Relaxed surfaces of GaFe6 (C2/m)

Miller indices refer to the conventional cell with roughly a = 8.6 Å, b = 4.1 Å, c = 4.8 Å, beta = 95.8°. A slab's termination, or an adsorbate's site, needn't be the most stable one. Unless it was free, the lattice is the bulk crystal's, which may come from another functional.

A (311) slab (36 Fe and 6 Ga atoms, net moment 94.9 μB), relaxed in r2SCAN:
42
Lattice="6.2881 0 0 2.6519 6.5304 0 0 0 24.3859" pbc="T T F"
Ga 1.662 1.858 7.005
Fe 3.988 0.915 7.146
Fe 5.606 2.745 7.103
Fe 4.95 5.618 7.067
Fe 3.378 3.75 7.171
Fe 7.26 4.667 7.161
Fe 8.882 6.499 7.167
Fe 5.951 1.432 9.111
Fe 3.621 2.296 9.134
Fe 2.956 5.121 9.111
Fe 6.958 6.073 9.13
Fe 1.975 0.427 9.156
Fe 1.341 3.255 9.152
Ga 5.289 4.187 9.169
Fe 3.947 0.933 11.149
Fe 3.31 3.754 11.145
Ga 6.281 0 11.17
Fe 1.674 1.89 11.166
Fe 5.627 2.767 11.215
Fe 7.259 4.635 11.175
Fe 4.983 5.601 11.211
Fe 1.976 0.451 13.22
Fe 5.991 1.409 13.237
Ga 3.656 2.342 13.216
Fe 7.607 3.271 13.175
Fe 5.331 4.237 13.211
Fe 2.991 5.118 13.241
Fe 6.963 6.105 13.171
Fe 1.674 1.915 15.23
Ga 7.301 4.685 15.217
Fe 4.961 5.617 15.234
Fe 0.028 0.046 15.251
Fe 3.986 0.909 15.275
Fe 5.632 2.799 15.256
Fe 3.345 3.751 15.274
Fe 5.949 1.426 17.24
Fe 3.708 2.373 17.219
Fe 5.33 4.205 17.225
Fe 2.924 5.122 17.215
Fe 1.351 3.254 17.319
Fe 6.984 6.128 17.283
Ga 1.987 0.483 17.381

A (11-2) slab (36 Fe and 6 Ga atoms, net moment 94.4 μB), relaxed in r2SCAN:
42
Lattice="4.7631 0 0 0.8555 8.6048 0 0 0 24.3912" pbc="T T F"
Ga 3.021 3.073 6.99
Fe 3.428 0.588 7.148
Fe 2.637 5.546 7.087
Fe 4.737 6.774 7.095
Fe 0.811 1.806 7.17
Fe 0.461 4.348 7.177
Fe 2.153 7.965 7.153
Fe 2.123 1.217 9.105
Fe 1.699 3.652 9.149
Fe 3.845 4.893 9.117
Fe 3.479 7.377 9.139
Fe 5.615 8.597 9.111
Fe 4.322 2.441 9.159
Ga 1.291 6.125 9.171
Ga 3.439 0.593 11.166
Fe 0.879 1.836 11.182
Fe 3.023 3.07 11.154
Fe 5.157 4.281 11.154
Fe 2.598 5.494 11.215
Fe 4.712 6.718 11.204
Fe 2.096 7.945 11.172
Fe 2.127 1.177 13.238
Fe 4.271 2.411 13.209
Ga 1.711 3.654 13.226
Fe 3.91 4.907 13.219
Fe 1.293 6.134 13.187
Fe 3.408 7.358 13.176
Fe 5.611 8.572 13.237
Fe 3.451 0.595 15.242
Fe 0.829 1.807 15.232
Ga 4.715 6.727 15.221
Fe 3.027 3.031 15.286
Fe 5.154 4.255 15.28
Fe 2.527 5.475 15.252
Fe 2.161 7.959 15.274
Fe 4.339 2.441 17.221
Fe 1.722 3.66 17.244
Fe 3.853 4.887 17.238
Fe 5.544 8.504 17.214
Fe 1.269 6.078 17.296
Fe 3.369 7.306 17.304
Ga 2.129 1.174 17.401

A (010) slab (36 Fe and 6 Ga atoms, net moment 94.7 μB), relaxed in r2SCAN:
42
Lattice="4.7905 0 0 0.844 8.57 0 0 0 24.3229" pbc="T T F"
Ga 0 0 6.963
Fe 2.223 1.257 7.128
Fe 4.366 2.502 7.141
Fe 1.764 3.652 7.055
Fe 3.871 4.918 7.055
Fe 1.268 6.068 7.141
Fe 3.411 7.313 7.128
Fe 3.462 0.636 9.095
Fe 0.871 1.795 9.101
Fe 3.012 3.052 9.102
Ga 0.422 4.285 9.132
Fe 2.623 5.518 9.102
Fe 4.764 6.775 9.101
Fe 2.172 7.934 9.095
Ga 0 0 11.129
Fe 2.201 1.242 11.138
Fe 4.344 2.491 11.149
Fe 1.29 6.079 11.149
Fe 3.434 7.328 11.138
Fe 1.758 3.652 11.153
Fe 3.876 4.918 11.153
Fe 3.454 0.633 13.17
Fe 0.868 1.794 13.174
Fe 3.012 3.043 13.184
Ga 0.422 4.285 13.194
Fe 2.623 5.527 13.184
Fe 4.766 6.776 13.174
Fe 2.18 7.937 13.17
Ga 0 0 15.191
Fe 2.201 1.233 15.22
Fe 4.342 2.49 15.222
Fe 1.75 3.649 15.228
Fe 3.884 4.921 15.228
Fe 1.293 6.08 15.222
Fe 3.434 7.337 15.22
Fe 0.846 1.783 17.182
Fe 2.989 3.028 17.195
Fe 2.645 5.542 17.195
Fe 4.788 6.787 17.182
Fe 3.449 0.633 17.268
Fe 2.186 7.937 17.268
Ga 0.422 4.285 17.36

A (40-1) slab (36 Fe and 6 Ga atoms, net moment 94.8 μB), relaxed in r2SCAN:
42
Lattice="4.0732 0 0 2.0366 10.1118 0 0 0 24.3651" pbc="T T F"
Ga 2.037 5.766 7.022
Fe 4.073 1.505 7.114
Fe 2.037 2.911 7.124
Fe 2.037 8.637 7.084
Fe 4.073 4.301 7.182
Fe 4.073 7.237 7.162
Fe 4.073 10.094 7.185
Fe 2.037 1.476 9.116
Fe 4.073 2.871 9.114
Fe 4.073 5.8 9.094
Fe 4.073 8.637 9.127
Fe 2.037 4.316 9.165
Fe 2.037 7.25 9.162
Ga 2.037 10.104 9.177
Fe 2.037 0.029 11.129
Fe 4.073 7.212 11.145
Fe 4.073 1.466 11.205
Fe 2.037 2.863 11.169
Ga 4.073 4.337 11.163
Fe 2.037 5.819 11.15
Fe 2.037 8.646 11.221
Fe 2.037 4.372 13.145
Fe 4.073 0.042 13.197
Fe 2.037 1.439 13.16
Fe 4.073 2.877 13.236
Fe 4.073 5.806 13.22
Fe 2.037 7.198 13.215
Ga 4.073 8.68 13.202
Fe 4.073 1.43 15.249
Ga 2.037 2.913 15.188
Fe 4.073 4.38 15.238
Fe 2.037 5.767 15.204
Fe 2.037 8.701 15.2
Fe 2.037 0.035 15.251
Fe 4.073 7.218 15.272
Fe 4.073 2.923 17.18
Fe 4.073 5.78 17.203
Fe 4.073 8.716 17.183
Fe 2.037 10.106 17.241
Fe 2.037 1.401 17.251
Fe 2.037 4.381 17.282
Ga 2.037 7.252 17.343

A (11-1) slab (24 Fe and 4 Ga atoms, net moment 63.8 μB), relaxed in r2SCAN:
28
Lattice="4.7631 0 0 -2.166 5.9032 0 0 0 25.5658" pbc="T T F"
Fe 0.721 2.409 7.196
Fe 2.969 3.469 7.565
Fe 0.383 4.68 7.947
Ga 0.014 0.022 8.191
Fe 2.198 1.172 8.748
Fe -0.423 2.297 9.192
Fe 1.709 3.461 9.583
Fe -0.86 4.598 10.039
Fe 1.283 5.747 10.428
Fe 0.833 0.997 10.867
Ga 3.024 2.171 11.311
Fe 0.458 3.341 11.74
Fe 2.602 4.511 12.124
Fe -0.031 5.647 12.541
Fe 4.333 0.867 13.025
Fe 1.7 2.003 13.442
Fe -0.919 3.174 13.826
Ga 1.277 4.343 14.255
Fe -1.295 5.517 14.699
Fe 3.018 0.768 15.138
Fe 0.398 1.917 15.527
Fe 2.592 3.053 15.982
Fe -0.039 4.217 16.374
Fe 2.104 5.343 16.817
Ga 1.69 0.59 17.375
Fe 3.919 1.834 17.619
Fe 1.332 3.045 18.001
Fe -1.182 4.105 18.37

A (113) slab (48 Fe and 8 Ga atoms, net moment 128.4 μB), relaxed in r2SCAN:
56
Lattice="4.7631 0 0 0.0373 12.2156 0 0 0 25.7826" pbc="T T F"
Fe 1.671 11.97 7.161
Fe 2.548 9.405 7.584
Fe 3.012 1.773 7.697
Ga 3.457 6.778 7.921
Fe 3.923 11.471 8.078
Fe 4.121 4.126 8.293
Fe 0.039 8.841 8.47
Fe 0.469 1.351 8.617
Fe 0.94 6.106 8.866
Ga 1.705 3.474 9.136
Fe 1.355 10.809 9.136
Fe 2.163 8.149 9.559
Fe 2.577 0.643 9.716
Fe 3.032 5.447 9.958
Fe 3.505 10.164 10.113
Fe 3.922 2.715 10.263
Fe 4.386 7.459 10.518
Ga 0.061 12.209 10.778
Fe 0.432 4.78 10.914
Fe 0.854 9.509 11.184
Fe 1.329 2.061 11.33
Fe 1.729 6.794 11.544
Fe 2.258 11.51 11.81
Fe 2.622 4.061 11.919
Ga 3.066 8.831 12.184
Fe 3.443 1.38 12.397
Fe 3.883 6.131 12.548
Fe 4.757 3.393 12.91
Fe 4.382 10.869 12.873
Fe 0.493 8.13 13.234
Fe 0.895 0.665 13.385
Ga 1.31 5.43 13.599
Fe 1.754 10.201 13.863
Fe 2.118 2.751 13.973
Fe 2.647 7.468 14.239
Fe 3.046 12.2 14.453
Fe 3.522 4.752 14.599
Fe 3.944 9.481 14.869
Ga 4.315 2.052 15.005
Fe 4.753 6.802 15.264
Fe 0.454 11.546 15.52
Fe 0.871 4.097 15.67
Fe 1.344 8.815 15.825
Fe 1.762 1.403 16.066
Fe 2.213 6.112 16.224
Fe 3.021 3.452 16.647
Ga 2.671 10.787 16.646
Fe 3.436 8.155 16.916
Fe 3.87 0.694 17.166
Fe 4.337 5.42 17.313
Fe 0.255 10.135 17.49
Fe 0.453 2.79 17.705
Ga 0.919 7.484 17.862
Fe 1.327 0.272 18.086
Fe 1.828 4.856 18.199
Fe 2.705 2.291 18.622

A (42-1) slab (48 Fe and 8 Ga atoms, net moment 128.6 μB), relaxed in r2SCAN:
56
Lattice="6.4493 0 0 -1.2456 9.0171 0 0 0 24.2574" pbc="T T F"
Fe 4.343 0.722 7.111
Fe 0.743 2.11 7.136
Ga 3.229 3.202 7.108
Fe 4.522 6.947 7.117
Fe 0.848 8.306 7.134
Fe 5.733 4.437 7.179
Fe 1.95 5.795 7.168
Ga 0.001 0.016 8.471
Fe 2.53 1.247 8.55
Fe 1.263 3.899 8.523
Fe 3.905 5.141 8.529
Fe -0.003 6.475 8.488
Fe 2.685 7.764 8.487
Fe 5.195 2.529 8.554
Fe 4.488 0.631 9.985
Fe 0.671 1.947 9.99
Fe 3.194 3.231 9.978
Fe 5.813 4.532 9.962
Ga 1.966 5.816 9.985
Fe 4.551 7.065 9.997
Fe 0.706 8.356 9.998
Fe 6.416 0.027 11.375
Fe 2.585 1.315 11.383
Ga 5.161 2.584 11.424
Fe 1.285 3.843 11.428
Fe 3.918 5.14 11.438
Fe -0.012 6.433 11.399
Fe 2.647 7.749 11.412
Fe 3.189 3.215 12.846
Fe 1.918 5.824 12.82
Fe 4.55 7.121 12.83
Ga 0.674 8.38 12.834
Fe 4.496 0.632 12.874
Fe 0.665 1.92 12.882
Fe -0.602 4.531 12.858
Fe 6.41 0 14.268
Fe 2.593 1.316 14.273
Fe 5.129 2.608 14.26
Fe 1.284 3.899 14.261
Ga 3.869 5.148 14.273
Fe 0.023 6.432 14.295
Fe 2.642 7.733 14.279
Fe 4.551 0.7 15.708
Fe 1.93 5.823 15.728
Fe 4.572 7.065 15.734
Fe 0.64 8.435 15.704
Ga 0.63 1.931 15.786
Fe 3.151 3.2 15.77
Fe -0.61 4.489 15.769
Fe 2.738 1.225 17.147
Fe 4.988 2.658 17.124
Fe 1.314 4.017 17.141
Fe 3.885 5.169 17.09
Fe 0.102 6.527 17.078
Ga 2.606 7.762 17.149
Fe 5.092 8.854 17.121

A (310) slab (30 Fe and 5 Ga atoms, net moment 80 μB), relaxed in r2SCAN with the first 13 atoms held:
35
Lattice="4.7905 0 0 0.422 7.4626 0 0 0 25.4661" pbc="T T F"
Fe 3.456 2.032 10.709
Fe 3.012 6.749 11.077
Fe 2.2 4.049 11.38
Fe 1.335 1.303 11.748
Fe 0.867 6.032 12.098
Ga 4.791 3.335 12.398
Fe 3.924 0.637 12.697
Fe 3.456 5.366 13.048
Fe 2.59 2.621 13.416
Fe 2.2 7.384 13.719
Fe 1.335 4.638 14.086
Fe 0.445 1.905 14.437
Ga 4.791 6.67 14.737
Fe 1.783 1.937 7.171
Fe 1.356 6.838 7.495
Ga 0.474 4.116 7.695
Fe 4.333 1.446 8.015
Fe 3.864 6.119 8.321
Fe 2.981 3.442 8.69
Fe 2.212 0.677 9.062
Fe 1.751 5.447 9.407
Fe 0.864 2.694 9.76
Ga 5.201 7.459 10.075
Fe 4.333 4.777 10.339
Fe 3.926 3.962 15.055
Fe 3.041 1.246 15.402
Fe 2.587 5.965 15.759
Fe 1.771 3.244 16.064
Fe 0.886 0.523 16.408
Fe 0.442 5.194 16.814
Ga 4.385 2.555 17.229
Fe 3.908 7.295 17.402
Fe 2.963 4.632 17.688
Fe 2.051 1.814 17.978
Fe 1.69 6.662 18.298

A (51-2) slab (48 Fe and 8 Ga atoms, net moment 128.1 μB), relaxed in r2SCAN:
56
Lattice="6.4493 0 0 0.6724 9.4265 0 0 0 24.8869" pbc="T T F"
Fe 1.245 8.913 7.178
Fe 4.483 5.479 7.357
Fe 1.135 1.948 7.517
Ga 5.196 7.955 7.633
Fe 1.996 4.475 7.897
Fe 5.249 0.906 8.042
Fe 2.65 6.894 8.203
Fe 5.765 3.366 8.437
Fe 3.226 9.296 8.549
Fe 6.447 5.753 8.739
Ga 3.296 2.255 8.891
Fe 0.709 8.082 9.279
Fe 3.9 4.6 9.431
Fe 0.659 1.046 9.595
Fe 4.531 6.941 9.834
Fe 1.278 3.427 9.942
Fe 5.165 9.352 10.144
Ga 1.937 5.822 10.413
Fe 5.188 2.303 10.598
Fe 2.653 8.213 10.766
Fe 5.844 4.689 10.94
Fe 2.591 1.147 11.18
Fe 6.425 7.035 11.381
Fe 3.191 3.519 11.536
Ga 0.673 9.418 11.771
Fe 3.916 5.894 11.994
Fe 0.685 2.384 12.147
Fe 4.548 8.306 12.311
Fe 1.287 4.733 12.576
Fe 4.478 1.228 12.74
Fe 1.92 7.145 12.893
Ga 5.163 3.621 13.116
Fe 1.972 0.093 13.35
Fe 5.859 6.003 13.506
Fe 2.572 2.464 13.707
Fe 6.44 8.349 13.946
Fe 3.182 4.826 14.121
Fe 6.424 1.309 14.289
Ga 3.898 7.216 14.474
Fe 0.67 3.686 14.743
Fe 3.885 0.185 14.945
Fe 1.304 6.097 15.053
Fe 4.504 2.565 15.292
Fe 1.936 8.439 15.456
Fe 5.127 4.956 15.608
Ga 1.867 1.357 15.996
Fe 5.838 7.285 16.148
Fe 2.609 3.742 16.338
Fe 5.847 0.246 16.45
Fe 3.186 6.144 16.684
Fe 6.363 2.706 16.845
Fe 3.84 8.563 16.99
Ga 0.639 5.083 17.254
Fe 4.028 1.664 17.37
Fe 1.352 7.559 17.53
Fe 4.59 4.125 17.708

A (001) slab (18 Fe and 3 Ga atoms, net moment 47.7 μB), relaxed in r2SCAN with the first 7 atoms held:
21
Lattice="4.0732 0 0 -2.0366 4.3057 0 0 0 27.7388" pbc="T T F"
Fe 2.037 0.5 11.837
Fe 2.037 2.853 12.515
Fe 0 0.984 13.147
Fe 0 3.336 13.824
Fe 2.037 1.401 14.527
Ga 2.037 3.836 15.214
Fe 0 1.966 15.901
Fe 2.037 0.8 7.127
Fe 2.037 3.288 7.756
Fe 0 1.468 8.318
Fe 0 3.807 9.058
Fe 2.037 1.873 9.746
Ga 0 0.007 10.449
Fe 0 2.433 11.139
Fe 2.037 0.032 16.603
Fe 2.037 2.374 17.271
Fe 0 0.493 17.929
Fe 0 2.85 18.571
Fe 2.037 0.881 19.349
Ga 2.037 3.336 20.059
Fe 0 1.596 20.539

A (110) slab (36 Fe and 6 Ga atoms, net moment 95.5 μB), relaxed in r2SCAN:
42
Lattice="4.7631 0 0 -0.8488 9.5433 0 0 0 25.1764" pbc="T T F"
Ga 4.663 0.196 7.161
Fe 0.321 7.58 7.623
Fe 0.776 2.704 7.734
Fe 2.201 0.646 8.142
Fe 1.63 5.421 8.165
Fe 2.596 8.035 8.541
Fe 3.02 3.351 8.597
Fe 3.914 6.005 9.084
Fe 4.311 1.356 9.245
Fe 0.404 3.979 9.721
Fe -0.045 8.746 9.673
Fe 1.726 1.939 10.221
Fe 1.276 6.701 10.165
Ga 2.174 9.355 10.728
Ga 2.617 4.634 10.776
Fe 3.909 2.536 11.311
Fe 3.483 7.268 11.251
Fe 0.456 0.478 11.806
Fe 0.041 5.277 11.846
Fe 1.283 3.167 12.327
Fe 0.844 7.915 12.303
Fe 2.594 1.14 12.849
Fe 2.184 5.935 12.874
Fe 2.987 8.574 13.33
Fe 3.421 3.829 13.37
Fe -0.032 1.771 13.865
Fe -0.455 6.582 13.925
Ga 0.854 4.495 14.448
Ga 0.411 9.217 14.4
Fe 2.151 2.368 14.955
Fe 1.753 7.15 15.012
Fe 3.473 0.328 15.456
Fe 3.073 5.104 15.503
Fe 4.329 2.951 15.932
Fe 3.877 7.846 16.092
Fe 0.857 0.956 16.58
Fe 0.432 5.815 16.635
Fe 1.676 3.661 17.034
Fe 1.398 8.429 17.012
Fe 3.101 1.603 17.442
Fe 2.707 6.27 17.554
Ga 3.977 4.111 18.015

A (100) slab (36 Fe and 6 Ga atoms, net moment 95 μB), relaxed in r2SCAN:
42
Lattice="4.7905 0 0 0 8.1463 0 0 0 26.995" pbc="T T F"
Ga 0.007 0.004 7.234
Fe 3.495 2.127 7.808
Fe 3.491 6.023 7.791
Fe 2.305 0.003 8.262
Fe 2.009 4.075 8.303
Fe 0.909 6.192 8.848
Fe 0.914 1.958 8.863
Fe 4.334 4.075 9.386
Fe 4.342 0.002 9.646
Fe 3.015 2.056 10.125
Fe 3.01 6.093 10.106
Fe 1.782 0 10.731
Fe 1.728 4.074 10.691
Ga 0.428 2.027 11.381
Ga 0.418 6.119 11.36
Fe 3.86 4.071 11.94
Fe 3.874 0.003 12.028
Fe 2.624 2.04 12.627
Fe 2.625 6.107 12.583
Fe 1.277 4.072 13.123
Fe 1.294 0.001 13.152
Fe 4.763 6.109 13.843
Fe 4.78 2.037 13.872
Fe 3.432 0.003 14.412
Fe 3.433 4.07 14.368
Fe 2.183 6.107 14.967
Fe 2.196 2.039 15.055
Ga 0.838 4.083 15.614
Ga 0.848 8.137 15.635
Fe 4.329 2.036 16.304
Fe 4.274 6.109 16.264
Fe 3.046 0.017 16.889
Fe 3.041 4.054 16.87
Fe 1.715 6.108 17.349
Fe 1.723 2.034 17.609
Fe 0.352 4.152 18.132
Fe 0.357 8.064 18.147
Fe 4.048 2.035 18.692
Fe 3.751 6.107 18.733
Fe 2.566 0.087 19.204
Fe 2.562 3.982 19.187
Ga 1.259 6.106 19.761

A (001) slab (36 Fe and 6 Ga atoms, net moment 94.7 μB), relaxed in r2SCAN:
42
Lattice="4.7631 0 0 -1.2799 7.3641 0 0 0 28.4424" pbc="T T F"
Ga 4.634 0.036 7.186
Fe 3.799 2.603 7.842
Fe 0.898 6.476 7.804
Fe 1.296 1.695 8.439
Fe 3.027 5.235 8.417
Fe 0.458 4.281 9.039
Fe 3.417 0.649 9.197
Fe 2.63 3.271 9.792
Fe -0.397 6.926 9.763
Fe 0.001 2.274 10.446
Fe 1.731 5.924 10.424
Fe 3.885 4.929 11.131
Fe 2.115 1.241 11.171
Ga 4.333 0.202 11.824
Ga 1.316 3.888 11.854
Fe 3.52 2.844 12.521
Fe 0.498 6.518 12.519
Fe 0.893 1.826 13.235
Fe 2.644 5.514 13.225
Fe 3.024 0.821 13.905
Fe 0.002 4.506 13.91
Fe 2.208 3.464 14.537
Fe -0.813 7.143 14.532
Fe -0.425 2.458 15.207
Fe 1.308 6.134 15.217
Fe 1.711 1.441 15.921
Fe 3.454 5.13 15.924
Ga 3.915 0.396 16.589
Ga 0.899 4.083 16.618
Fe 3.116 3.043 17.271
Fe 0.067 6.72 17.312
Fe 0.467 2.011 17.996
Fe 2.22 5.724 18.019
Fe 2.602 1.013 18.65
Fe -0.414 4.722 18.68
Fe 1.814 3.635 19.246
Fe 0.011 0.004 19.404
Fe 3.936 2.589 20.003
Fe 0.924 6.413 20.025
Fe 1.433 1.681 20.601
Fe 3.054 5.172 20.638
Ga 0.598 4.248 21.257

A (201) slab (24 Fe and 4 Ga atoms, net moment 64.1 μB), relaxed in r2SCAN with the first 10 atoms held:
28
Lattice="4.0732 0 0 -2.0366 6.7477 0 0 0 25.8064" pbc="T T F"
Fe 0 4.939 10.981
Fe 0 2.489 11.38
Ga 0 0 11.817
Fe 2.037 4.258 12.253
Fe 2.037 1.809 12.652
Fe 0 6.119 13.154
Fe 0 3.675 13.521
Fe 0 1.238 14.023
Fe 2.037 5.536 14.422
Ga 2.037 3.047 14.859
Fe 0 0.197 7.14
Fe 2.037 4.576 7.52
Fe 2.037 1.856 7.978
Fe 0 6.188 8.314
Ga 0 3.652 8.68
Fe 0 1.227 9.243
Fe 2.037 5.524 9.634
Fe 2.037 3.075 10.082
Fe 2.037 0.627 10.484
Fe 2.037 0.56 15.284
Fe 0 4.847 15.711
Fe 0 2.416 16.186
Fe 2.037 6.73 16.548
Fe 2.037 4.334 17.125
Fe 2.037 1.86 17.5
Ga 0 6.08 17.94
Fe 0 3.465 18.302
Fe 0 1.066 18.616

A (31-2) slab (36 Fe and 6 Ga atoms, net moment 96.3 μB), relaxed in r2SCAN with the first 16 atoms held:
42
Lattice="6.4493 0 0 -0.6318 7.4478 0 0 0 24.2987" pbc="T T F"
Fe 3.868 0.35 10.266
Fe 5.767 1.902 10.551
Ga 1.286 3.451 10.793
Fe 3.255 4.999 11.034
Fe 5.153 6.551 11.32
Fe 1.248 0.695 11.517
Fe 3.243 2.209 11.809
Fe 5.155 3.8 12.007
Fe 0.604 5.353 12.292
Ga 2.572 6.901 12.534
Fe 5.173 1.002 12.775
Fe 0.622 2.554 13.06
Fe 2.534 4.146 13.258
Fe 4.529 5.659 13.55
Fe -0.008 7.251 13.747
Fe 2.522 1.355 14.033
Fe 2.404 2.318 7.207
Ga 4.4 3.901 7.357
Fe -0.046 5.368 7.607
Fe 1.854 7.151 7.89
Fe 4.394 1.293 8.078
Fe 0.052 2.812 8.34
Fe 2.001 4.384 8.507
Fe 3.87 5.981 8.705
Ga 0.008 0.063 8.924
Fe 1.939 1.543 9.343
Fe 3.831 3.096 9.625
Fe 5.764 4.695 9.783
Fe 1.311 6.217 10.045
Ga 4.501 2.911 14.244
Fe 0.022 4.445 14.535
Fe 1.924 6.01 14.768
Fe 4.461 0.161 14.98
Fe -0.024 1.623 15.343
Fe 1.92 3.181 15.507
Fe 3.798 4.783 15.804
Ga 5.747 6.37 16.107
Fe 1.971 0.427 16.255
Fe 3.862 2.016 16.522
Fe 5.826 3.628 16.664
Fe 1.474 5.196 16.887
Fe 3.341 6.836 17.117

A (101) slab (36 Fe and 6 Ga atoms, net moment 96.3 μB), relaxed in r2SCAN with the first 16 atoms held:
42
Lattice="4.0732 0 0 0 10.2563 0 0 0 25.8401" pbc="T T F"
Fe 2.037 4.196 10.764
Fe 0 6.241 11.073
Fe 2.037 8.281 11.349
Ga 0 0 11.611
Fe 2.037 1.975 11.872
Fe 0 4.016 12.148
Fe 2.037 6.06 12.457
Fe 0 8.009 12.766
Fe 2.037 10.053 13.074
Fe 0 1.837 13.351
Ga 2.037 3.812 13.612
Fe 0 5.788 13.873
Fe 2.037 7.828 14.15
Fe 0 9.872 14.458
Fe 2.037 1.565 14.767
Fe 0 3.609 15.076
Fe 0 9.013 7.094
Fe 2.037 0.657 7.432
Ga 0 2.655 7.655
Fe 2.037 4.499 7.908
Fe 0 6.767 8.125
Fe 2.037 8.672 8.409
Fe 0 0.407 8.775
Fe 2.037 2.429 9.075
Fe 0 4.518 9.312
Ga 2.037 6.431 9.611
Fe 0 8.405 9.872
Fe 2.037 0.193 10.155
Fe 0 2.261 10.483
Fe 2.037 5.637 15.345
Ga 0 7.636 15.61
Fe 2.037 9.599 15.873
Fe 0 1.413 16.142
Fe 2.037 3.401 16.489
Fe 0 5.373 16.795
Fe 2.037 7.406 17.067
Fe 0 9.545 17.403
Ga 2.037 1.168 17.65
Fe 0 3.128 17.813
Fe 2.037 5.208 18.095
Fe 0 7.293 18.39
Fe 2.037 9.037 18.7
